Relaxed surfaces of Zr2Ni3Al5 (R3m)

Miller indices refer to the conventional cell with roughly a = 8.5 Å, c = 20.8 Å. A slab's termination, or an adsorbate's site, needn't be the most stable one. Unless it was free, the lattice is the bulk crystal's, which may come from another functional.

A (10-11) slab (30 Al, 18 Ni and 12 Zr atoms), relaxed in RPBE with the first 30 atoms held:
60
Lattice="8.6523 0 0 -4.3143 7.4999 0 0 0 27.9401" pbc="T T F"
Zr 2.445 1.419 6.291
Zr 4.327 4.673 6.291
Al -1.404 4.208 6.434
Al 1.424 4.181 6.434
Al -0.009 6.619 6.434
Zr 6.221 1.406 6.52
Al 8.64 0.007 6.902
Ni 4.25 2.546 7.505
Ni 0.016 2.576 7.764
Ni -2.121 6.232 7.811
Ni 2.113 6.201 7.764
Al -0.001 5.005 8.684
Al 1.457 0.846 8.914
Al 4.331 5.816 8.914
Ni 7.362 0.746 8.968
Zr 4.402 0.518 9.105
Zr 6.084 3.426 9.105
Zr 2.574 3.516 9.147
Al -0.06 2.514 10.345
Al 2.129 6.298 10.345
Al -2.055 6.193 10.419
Al 4.327 2.502 11.244
Al 8.646 0.004 11.292
Ni 2.17 1.232 11.26
Ni 6.462 1.267 11.3
Ni 0.035 4.984 11.274
Ni 4.352 5.005 11.26
Al -2.079 3.798 12.114
Al 2.095 3.793 12.117
Al 0.01 7.408 12.114
Zr 0.016 2.091 13.351
Zr 2.533 6.443 13.351
Zr -2.52 6.462 13.459
Al 5.828 1.633 13.647
Al 2.856 1.659 13.629
Al 4.324 4.197 13.629
Al -0.051 5.034 13.891
Ni 8.593 0.034 14.736
Ni 4.329 0.028 14.755
Ni 6.473 3.733 14.755
Ni 2.139 3.767 14.755
Al 4.323 2.504 15.756
Al -0.006 3.359 15.985
Al 1.423 5.83 15.985
Ni -1.239 5.721 16.067
Zr 1.784 0.925 16.251
Zr 6.897 1.015 16.29
Zr 4.426 5.492 16.251
Al 4.293 0.015 17.548
Al 6.465 3.771 17.548
Al 2.248 3.704 17.581
Ni 0.009 2.452 18.235
Ni 4.346 2.491 18.163
Ni 2.217 6.27 18.235
Ni -2.262 6.313 18.258
Al 0.015 4.996 18.481
Al 8.629 0.013 18.643
Al 6.319 1.35 19.09
Al 2.303 1.357 19.086
Al 4.31 4.827 19.086

A (10-11) slab with H added as an adsorbate (30 Al, 1 H, 18 Ni and 12 Zr atoms), relaxed in RPBE with the first 30 atoms held:
61
Lattice="8.6523 0 0 -4.3143 7.4999 0 0 0 27.9401" pbc="T T F"
Al 6.309 1.355 6.331
Al 2.293 1.361 6.359
Al 4.301 4.834 6.359
Al 8.623 0.017 6.793
Al 0.012 4.998 6.964
Ni 0.001 2.457 7.203
Ni -2.27 6.317 7.185
Ni 2.208 6.274 7.203
Ni 4.342 2.493 7.266
Al 4.285 0.018 7.891
Al 2.247 3.705 7.872
Al 6.459 3.777 7.891
Zr 6.873 1.029 9.122
Zr 1.779 0.921 9.2
Zr 4.426 5.499 9.2
Ni -1.25 5.728 9.377
Al -0.011 3.349 9.46
Al 1.429 5.839 9.46
Al 4.322 2.504 9.678
Ni 2.17 3.75 10.623
Ni 4.333 0.042 10.668
Ni 8.527 0.072 10.69
Ni 6.462 3.723 10.668
Al -0.06 5.039 11.527
Al 5.847 1.622 11.787
Al 2.866 1.661 11.814
Al 4.327 4.187 11.814
Zr -2.546 6.477 11.99
Zr 0.031 2.09 12.117
Zr 2.542 6.431 12.117
Al -2.07 3.803 13.304
Al 0.015 7.4 13.347
Al 2.097 3.797 13.377
Ni 6.492 1.261 14.141
Ni 0.018 4.993 14.085
Ni 2.171 1.242 14.171
Al 4.326 2.49 14.167
Ni 4.357 4.995 14.237
Al 4.337 7.491 14.152
Al -2.038 6.176 15.021
Al 0.005 2.555 15.052
Al 2.108 6.253 15.092
Zr 6.099 3.351 16.212
Zr 4.382 0.583 16.354
Zr 2.695 3.487 16.374
Ni 7.384 0.682 16.483
Al 1.482 0.888 16.495
Al -0.014 4.962 16.636
Al 4.374 5.837 16.645
Ni -0.044 2.586 17.605
Ni 2.038 6.094 17.628
Ni -2.053 6.344 17.658
Ni 4.676 3.25 18.25
Al 0.262 0.267 18.655
Zr 6.245 1.233 18.819
Al -1.645 4.218 18.847
Zr 2.928 1.584 18.94
Al 0.03 6.503 18.935
Al 1.181 4.011 19.063
Zr 3.713 5.206 19.377
H 4.499 0.534 20.032

A (10-11) slab with H added as an adsorbate (30 Al, 1 H, 18 Ni and 12 Zr atoms), relaxed in RPBE with the first 30 atoms held:
61
Lattice="8.6523 0 0 -4.3143 7.4999 0 0 0 27.9401" pbc="T T F"
Al 6.309 1.355 6.331
Al 2.293 1.361 6.359
Al 4.301 4.834 6.359
Al 8.623 0.017 6.793
Al 0.012 4.998 6.964
Ni 0.001 2.457 7.203
Ni -2.27 6.317 7.185
Ni 2.208 6.274 7.203
Ni 4.342 2.493 7.266
Al 4.285 0.018 7.891
Al 2.247 3.705 7.872
Al 6.459 3.777 7.891
Zr 6.873 1.029 9.122
Zr 1.779 0.921 9.2
Zr 4.426 5.499 9.2
Ni -1.25 5.728 9.377
Al -0.011 3.349 9.46
Al 1.429 5.839 9.46
Al 4.322 2.504 9.678
Ni 2.17 3.75 10.623
Ni 4.333 0.042 10.668
Ni 8.527 0.072 10.69
Ni 6.462 3.723 10.668
Al -0.06 5.039 11.527
Al 5.847 1.622 11.787
Al 2.866 1.661 11.814
Al 4.327 4.187 11.814
Zr -2.546 6.477 11.99
Zr 0.031 2.09 12.117
Zr 2.542 6.431 12.117
Al -2.08 3.794 13.333
Al 2.103 3.788 13.343
Al 0.012 7.411 13.333
Ni 6.465 1.265 14.144
Al -4.313 7.499 14.139
Ni 2.169 1.233 14.186
Ni 0.038 4.983 14.177
Ni 4.351 5.005 14.186
Al 4.323 2.504 14.29
Al -2.055 6.193 15.019
Al -0.032 2.499 15.069
Al 2.156 6.281 15.069
Zr 4.436 0.404 16.306
Zr 6.2 3.453 16.306
Zr 2.457 3.583 16.269
Ni 7.397 0.726 16.449
Al 1.49 0.854 16.574
Al 4.34 5.783 16.574
Al -0.015 5.013 16.793
Ni 4.265 2.538 17.544
Ni 0.013 2.566 17.689
Ni -2.121 6.231 17.66
Ni 2.121 6.209 17.689
Al 8.601 0.03 18.569
Zr 6.046 1.508 19.011
Al -1.388 4.201 19.022
Al 1.416 4.186 19.015
Al 0.004 6.608 19.022
Zr 2.666 1.538 19.163
Zr 4.335 4.422 19.163
H 4.373 2.475 20.179

A (10-11) slab (30 Al, 18 Ni and 12 Zr atoms), relaxed in RPBE with the first 30 atoms held:
60
Lattice="8.6523 0 0 -4.3143 7.4999 0 0 0 27.9401" pbc="T T F"
Al 6.309 1.355 6.331
Al 2.293 1.361 6.359
Al 4.301 4.834 6.359
Al 8.623 0.017 6.793
Al 0.012 4.998 6.964
Ni 0.001 2.457 7.203
Ni -2.27 6.317 7.185
Ni 2.208 6.274 7.203
Ni 4.342 2.493 7.266
Al 4.285 0.018 7.891
Al 2.247 3.705 7.872
Al 6.459 3.777 7.891
Zr 6.873 1.029 9.122
Zr 1.779 0.921 9.2
Zr 4.426 5.499 9.2
Ni -1.25 5.728 9.377
Al -0.011 3.349 9.46
Al 1.429 5.839 9.46
Al 4.322 2.504 9.678
Ni 2.17 3.75 10.623
Ni 4.333 0.042 10.668
Ni 8.527 0.072 10.69
Ni 6.462 3.723 10.668
Al -0.06 5.039 11.527
Al 5.847 1.622 11.787
Al 2.866 1.661 11.814
Al 4.327 4.187 11.814
Zr -2.546 6.477 11.99
Zr 0.031 2.09 12.117
Zr 2.542 6.431 12.117
Al -2.068 3.804 13.306
Al 2.098 3.797 13.376
Al 0.014 7.4 13.355
Ni 6.491 1.259 14.138
Ni 0.023 4.989 14.098
Al 4.337 7.49 14.149
Ni 2.169 1.24 14.16
Al 4.323 2.49 14.17
Ni 4.359 4.994 14.23
Al -2.033 6.178 15.017
Al 0.005 2.561 15.058
Al 2.101 6.25 15.093
Zr 6.099 3.359 16.213
Zr 4.379 0.596 16.362
Zr 2.681 3.49 16.377
Ni 7.384 0.679 16.468
Al 1.484 0.891 16.483
Al 4.367 5.831 16.636
Al -0.027 4.997 16.685
Ni -0.053 2.576 17.606
Ni 2.035 6.106 17.626
Ni -2.058 6.335 17.625
Ni 4.7 3.267 18.259
Al 0.298 0.234 18.644
Zr 6.303 1.235 18.794
Zr 2.921 1.637 18.904
Al -1.648 4.241 18.863
Al 0.013 6.572 19.049
Al 1.126 4.034 19.085
Zr 3.67 5.206 19.381

A (10-11) slab with CO added as an adsorbate (30 Al, 1 C, 18 Ni, 1 O and 12 Zr atoms), relaxed in RPBE with the first 30 atoms held:
62
Lattice="8.6523 0 0 -4.3143 7.4999 0 0 0 27.9401" pbc="T T F"
Al 6.309 1.355 6.331
Al 2.293 1.361 6.359
Al 4.301 4.834 6.359
Al 8.623 0.017 6.793
Al 0.012 4.998 6.964
Ni 0.001 2.457 7.203
Ni -2.27 6.317 7.185
Ni 2.208 6.274 7.203
Ni 4.342 2.493 7.266
Al 4.285 0.018 7.891
Al 2.247 3.705 7.872
Al 6.459 3.777 7.891
Zr 6.873 1.029 9.122
Zr 1.779 0.921 9.2
Zr 4.426 5.499 9.2
Ni -1.25 5.728 9.377
Al -0.011 3.349 9.46
Al 1.429 5.839 9.46
Al 4.322 2.504 9.678
Ni 2.17 3.75 10.623
Ni 4.333 0.042 10.668
Ni 8.527 0.072 10.69
Ni 6.462 3.723 10.668
Al -0.06 5.039 11.527
Al 5.847 1.622 11.787
Al 2.866 1.661 11.814
Al 4.327 4.187 11.814
Zr -2.546 6.477 11.99
Zr 0.031 2.09 12.117
Zr 2.542 6.431 12.117
Al -2.074 3.797 13.333
Al 2.096 3.792 13.337
Al 0.011 7.403 13.322
Al 8.649 0 14.15
Ni 0.035 4.986 14.123
Ni 2.173 1.241 14.203
Ni 6.46 1.262 14.153
Al 4.329 2.5 14.213
Ni 4.345 4.996 14.201
Al -2.045 6.188 15.009
Al -0.044 2.521 15.08
Al 2.131 6.272 15.077
Zr 4.441 0.472 16.322
Zr 2.544 3.536 16.279
Ni 7.387 0.721 16.446
Zr 6.121 3.421 16.351
Al 1.489 0.852 16.573
Al 4.329 5.803 16.559
Al 0.008 5.008 16.67
Ni -2.117 6.212 17.615
Ni 0.005 2.575 17.65
Ni 2.1 6.199 17.685
Ni 4.244 2.52 17.776
Al 8.579 0.015 18.55
Al -1.345 4.225 18.872
Al 1.41 4.172 18.922
Al -0.016 6.592 18.932
Zr 6.121 1.466 19.08
Zr 2.552 1.457 19.25
Zr 4.368 4.549 19.22
C 4.21 2.388 20.171
O 5.294 2.949 20.693

A (10-11) slab with CO added as an adsorbate (30 Al, 1 C, 18 Ni, 1 O and 12 Zr atoms), relaxed in RPBE with the first 30 atoms held:
62
Lattice="8.6523 0 0 -4.3143 7.4999 0 0 0 27.9401" pbc="T T F"
Al 6.309 1.355 6.331
Al 2.293 1.361 6.359
Al 4.301 4.834 6.359
Al 8.623 0.017 6.793
Al 0.012 4.998 6.964
Ni 0.001 2.457 7.203
Ni -2.27 6.317 7.185
Ni 2.208 6.274 7.203
Ni 4.342 2.493 7.266
Al 4.285 0.018 7.891
Al 2.247 3.705 7.872
Al 6.459 3.777 7.891
Zr 6.873 1.029 9.122
Zr 1.779 0.921 9.2
Zr 4.426 5.499 9.2
Ni -1.25 5.728 9.377
Al -0.011 3.349 9.46
Al 1.429 5.839 9.46
Al 4.322 2.504 9.678
Ni 2.17 3.75 10.623
Ni 4.333 0.042 10.668
Ni 8.527 0.072 10.69
Ni 6.462 3.723 10.668
Al -0.06 5.039 11.527
Al 5.847 1.622 11.787
Al 2.866 1.661 11.814
Al 4.327 4.187 11.814
Zr -2.546 6.477 11.99
Zr 0.031 2.09 12.117
Zr 2.542 6.431 12.117
Al -2.073 3.798 13.322
Al 0.012 7.403 13.322
Al 2.097 3.792 13.351
Ni 6.462 1.267 14.15
Ni 0.03 4.988 14.123
Al 8.65 0.002 14.151
Ni 2.178 1.238 14.207
Al 4.331 2.5 14.21
Ni 4.351 4.995 14.207
Al -2.043 6.187 15.015
Al -0.034 2.522 15.07
Al 2.135 6.272 15.07
Zr 4.432 0.482 16.318
Zr 6.131 3.419 16.317
Zr 2.56 3.524 16.318
Ni 7.422 0.712 16.44
Al 1.482 0.844 16.569
Al 4.345 5.796 16.569
Al -0.01 5.011 16.665
Ni 0.022 2.583 17.641
Ni 2.11 6.195 17.642
Ni -2.114 6.227 17.663
Ni 4.283 2.529 17.793
Al 8.644 0.006 18.564
Al -1.375 4.208 18.914
Al 1.364 4.216 18.882
Al 0.005 6.594 18.916
Zr 6.154 1.446 19.063
Zr 2.548 1.503 19.243
Zr 4.305 4.547 19.241
C 4.567 2.365 20.138
O 3.56 2.946 20.785

A (10-11) slab (30 Al, 18 Ni and 12 Zr atoms), relaxed in RPBE with the first 30 atoms held:
60
Lattice="8.6523 0 0 -4.3143 7.4999 0 0 0 27.9401" pbc="T T F"
Al 6.309 1.355 6.331
Al 2.293 1.361 6.359
Al 4.301 4.834 6.359
Al 8.623 0.017 6.793
Al 0.012 4.998 6.964
Ni 0.001 2.457 7.203
Ni -2.27 6.317 7.185
Ni 2.208 6.274 7.203
Ni 4.342 2.493 7.266
Al 4.285 0.018 7.891
Al 2.247 3.705 7.872
Al 6.459 3.777 7.891
Zr 6.873 1.029 9.122
Zr 1.779 0.921 9.2
Zr 4.426 5.499 9.2
Ni -1.25 5.728 9.377
Al -0.011 3.349 9.46
Al 1.429 5.839 9.46
Al 4.322 2.504 9.678
Ni 2.17 3.75 10.623
Ni 4.333 0.042 10.668
Ni 8.527 0.072 10.69
Ni 6.462 3.723 10.668
Al -0.06 5.039 11.527
Al 5.847 1.622 11.787
Al 2.866 1.661 11.814
Al 4.327 4.187 11.814
Zr -2.546 6.477 11.99
Zr 0.031 2.09 12.117
Zr 2.542 6.431 12.117
Al -2.074 3.797 13.336
Al 0.013 7.405 13.336
Al 2.098 3.791 13.358
Al 8.65 0.002 14.147
Ni 6.463 1.267 14.149
Ni 0.035 4.984 14.14
Ni 2.182 1.241 14.188
Al 4.331 2.499 14.203
Ni 4.35 4.99 14.189
Al -2.032 6.18 15.008
Al -0.05 2.542 15.079
Al 2.109 6.276 15.079
Zr 4.408 0.51 16.345
Zr 6.095 3.424 16.344
Zr 2.582 3.511 16.328
Ni 7.373 0.739 16.465
Al 1.459 0.841 16.514
Al 4.336 5.816 16.514
Al 0 5.004 16.755
Ni -2.117 6.229 17.626
Ni 0.027 2.576 17.668
Ni 2.119 6.19 17.668
Ni 4.279 2.531 17.939
Al 0.005 0 18.527
Zr 6.244 1.391 18.92
Al -1.406 4.208 19.008
Al 1.407 4.189 19.03
Al -0.01 6.618 19.01
Zr 2.446 1.429 19.135
Zr 4.315 4.67 19.135

A (10-11) slab with CO added as an adsorbate (30 Al, 1 C, 18 Ni, 1 O and 12 Zr atoms), relaxed in RPBE with the first 30 atoms held:
62
Lattice="8.6523 0 0 -4.3143 7.4999 0 0 0 27.9401" pbc="T T F"
Al 6.309 1.355 6.331
Al 2.293 1.361 6.359
Al 4.301 4.834 6.359
Al 8.623 0.017 6.793
Al 0.012 4.998 6.964
Ni 0.001 2.457 7.203
Ni -2.27 6.317 7.185
Ni 2.208 6.274 7.203
Ni 4.342 2.493 7.266
Al 4.285 0.018 7.891
Al 2.247 3.705 7.872
Al 6.459 3.777 7.891
Zr 6.873 1.029 9.122
Zr 1.779 0.921 9.2
Zr 4.426 5.499 9.2
Ni -1.25 5.728 9.377
Al -0.011 3.349 9.46
Al 1.429 5.839 9.46
Al 4.322 2.504 9.678
Ni 2.17 3.75 10.623
Ni 4.333 0.042 10.668
Ni 8.527 0.072 10.69
Ni 6.462 3.723 10.668
Al -0.06 5.039 11.527
Al 5.847 1.622 11.787
Al 2.866 1.661 11.814
Al 4.327 4.187 11.814
Zr -2.546 6.477 11.99
Zr 0.031 2.09 12.117
Zr 2.542 6.431 12.117
Al -2.067 3.806 13.333
Al 2.096 3.795 13.332
Al 0.014 7.402 13.351
Ni 6.478 1.26 14.12
Ni 0.047 4.994 14.122
Ni 2.165 1.238 14.168
Al 4.345 2.49 14.173
Ni 4.35 4.996 14.218
Al 4.326 7.497 14.153
Al -2.03 6.174 15.021
Al -0.056 2.553 15.073
Al 2.113 6.281 15.143
Zr 2.62 3.437 16.227
Zr 6.072 3.4 16.325
Zr 4.373 0.578 16.367
Al 1.442 0.823 16.49
Ni 7.277 0.814 16.459
Al 4.345 5.772 16.605
Al 0.047 5.025 16.698
Ni -2.058 6.231 17.583
Ni 0.069 2.61 17.654
Ni 2.18 6.215 17.786
Ni 4.212 3.004 18.153
Al 8.516 0.202 18.479
Zr 6.003 1.458 18.897
Al 1.534 4.123 18.922
Al -1.358 4.188 18.928
Al 0.016 6.569 18.988
Zr 2.466 1.371 19.129
Zr 4.562 5.054 19.418
C 3.363 3.047 20.153
O 3.839 3.905 21.03

A (10-11) slab with CO added as an adsorbate (30 Al, 1 C, 18 Ni, 1 O and 12 Zr atoms), relaxed in RPBE with the first 30 atoms held:
62
Lattice="8.6523 0 0 -4.3143 7.4999 0 0 0 27.9401" pbc="T T F"
Al 6.309 1.355 6.331
Al 2.293 1.361 6.359
Al 4.301 4.834 6.359
Al 8.623 0.017 6.793
Al 0.012 4.998 6.964
Ni 0.001 2.457 7.203
Ni -2.27 6.317 7.185
Ni 2.208 6.274 7.203
Ni 4.342 2.493 7.266
Al 4.285 0.018 7.891
Al 2.247 3.705 7.872
Al 6.459 3.777 7.891
Zr 6.873 1.029 9.122
Zr 1.779 0.921 9.2
Zr 4.426 5.499 9.2
Ni -1.25 5.728 9.377
Al -0.011 3.349 9.46
Al 1.429 5.839 9.46
Al 4.322 2.504 9.678
Ni 2.17 3.75 10.623
Ni 4.333 0.042 10.668
Ni 8.527 0.072 10.69
Ni 6.462 3.723 10.668
Al -0.06 5.039 11.527
Al 5.847 1.622 11.787
Al 2.866 1.661 11.814
Al 4.327 4.187 11.814
Zr -2.546 6.477 11.99
Zr 0.031 2.09 12.117
Zr 2.542 6.431 12.117
Al -2.068 3.812 13.283
Al 2.104 3.8 13.356
Al 0.016 7.405 13.368
Ni 6.483 1.25 14.139
Ni 0.03 4.979 14.11
Al 4.335 7.483 14.15
Ni 2.182 1.232 14.206
Al 4.334 2.512 14.196
Ni 4.357 5.013 14.189
Al 0.043 2.51 15.036
Al -2.038 6.188 15.036
Al 2.104 6.263 15.102
Zr 6.256 3.366 16.161
Zr 2.548 3.514 16.322
Zr 4.398 0.611 16.402
Ni 7.376 0.671 16.469
Al 1.5 0.87 16.579
Al 4.347 5.745 16.64
Al -0.018 5.055 16.69
Ni -0.108 2.583 17.606
Ni 2.034 6.141 17.66
Ni -2.122 6.266 17.713
Ni 4.597 3.411 17.884
Al 0.131 0.194 18.637
Al -1.627 4.176 18.927
Zr 6.156 1.361 19.006
Al 1.131 4.041 19.021
Al -0.012 6.566 19.04
Zr 2.995 1.728 19.07
Zr 3.669 5.047 19.471
C 4.709 2.95 19.838
O 6.064 3.157 20.31

A (10-11) slab (30 Al, 18 Ni and 12 Zr atoms), relaxed in RPBE with the first 30 atoms held:
60
Lattice="8.6523 0 0 -4.3143 7.4999 0 0 0 27.9401" pbc="T T F"
Al 6.309 1.355 6.331
Al 2.293 1.361 6.359
Al 4.301 4.834 6.359
Al 8.623 0.017 6.793
Al 0.012 4.998 6.964
Ni 0.001 2.457 7.203
Ni -2.27 6.317 7.185
Ni 2.208 6.274 7.203
Ni 4.342 2.493 7.266
Al 4.285 0.018 7.891
Al 2.247 3.705 7.872
Al 6.459 3.777 7.891
Zr 6.873 1.029 9.122
Zr 1.779 0.921 9.2
Zr 4.426 5.499 9.2
Ni -1.25 5.728 9.377
Al -0.011 3.349 9.46
Al 1.429 5.839 9.46
Al 4.322 2.504 9.678
Ni 2.17 3.75 10.623
Ni 4.333 0.042 10.668
Ni 8.527 0.072 10.69
Ni 6.462 3.723 10.668
Al -0.06 5.039 11.527
Al 5.847 1.622 11.787
Al 2.866 1.661 11.814
Al 4.327 4.187 11.814
Zr -2.546 6.477 11.99
Zr 0.031 2.09 12.117
Zr 2.542 6.431 12.117
Al -2.07 3.805 13.342
Al 2.099 3.791 13.336
Al 0.011 7.402 13.364
Ni 6.481 1.266 14.113
Ni 0.045 4.984 14.106
Ni 2.165 1.231 14.153
Al 4.357 2.491 14.179
Ni 4.34 4.995 14.227
Al 4.324 7.496 14.151
Al -2.031 6.158 15.011
Al -0.075 2.574 15.062
Al 2.099 6.296 15.125
Zr 2.611 3.385 16.22
Zr 4.343 0.61 16.387
Zr 6.066 3.448 16.374
Al 1.391 0.771 16.455
Ni 7.294 0.876 16.46
Al 4.299 5.769 16.642
Al 0.064 5.027 16.705
Ni 0.208 2.609 17.643
Ni -2.044 6.19 17.596
Ni 2.083 6.343 17.673
Ni 4.096 3.249 18.259
Al 8.427 0.238 18.529
Zr 5.863 1.574 18.885
Al 1.741 4.284 18.881
Zr 2.47 1.347 18.963
Al -1.082 4.04 19.087
Al -0.004 6.59 19.066
Zr 5.018 5.2 19.402
